Relaxed surfaces of Pb2ScSbO6 (R3)

Miller indices refer to the conventional cell with roughly a = 5.4 Å, c = 21.3 Å. A slab's termination, or an adsorbate's site, needn't be the most stable one. Unless it was free, the lattice is the bulk crystal's, which may come from another functional.

A (0001) slab (12 O, 4 Pb, 2 Sb and 2 Sc atoms), relaxed in r2SCAN with the first 8 atoms held:
20
Lattice="5.4012 0 0 -2.7006 4.6776 0 0 0 26.1371" pbc="T T F"
O 3.438 0.072 10.774
O 1.044 1.665 10.774
O 3.62 2.941 10.774
Pb 0 0 11.895
Pb 0 3.118 14.242
O 1.653 0.1 15.358
O 4.488 1.381 15.358
O 1.961 3.196 15.358
Pb 0 0 7.45
O 1.949 0.078 8.572
O 4.359 1.65 8.572
O 1.793 2.95 8.572
Sb 2.701 1.559 9.674
Sc 0 3.118 9.664
Sb 0 0 16.463
Sc 2.701 1.559 16.459
O 3.741 0.093 17.561
O 0.911 1.391 17.561
O 3.45 3.193 17.561
Pb 0 3.118 18.681
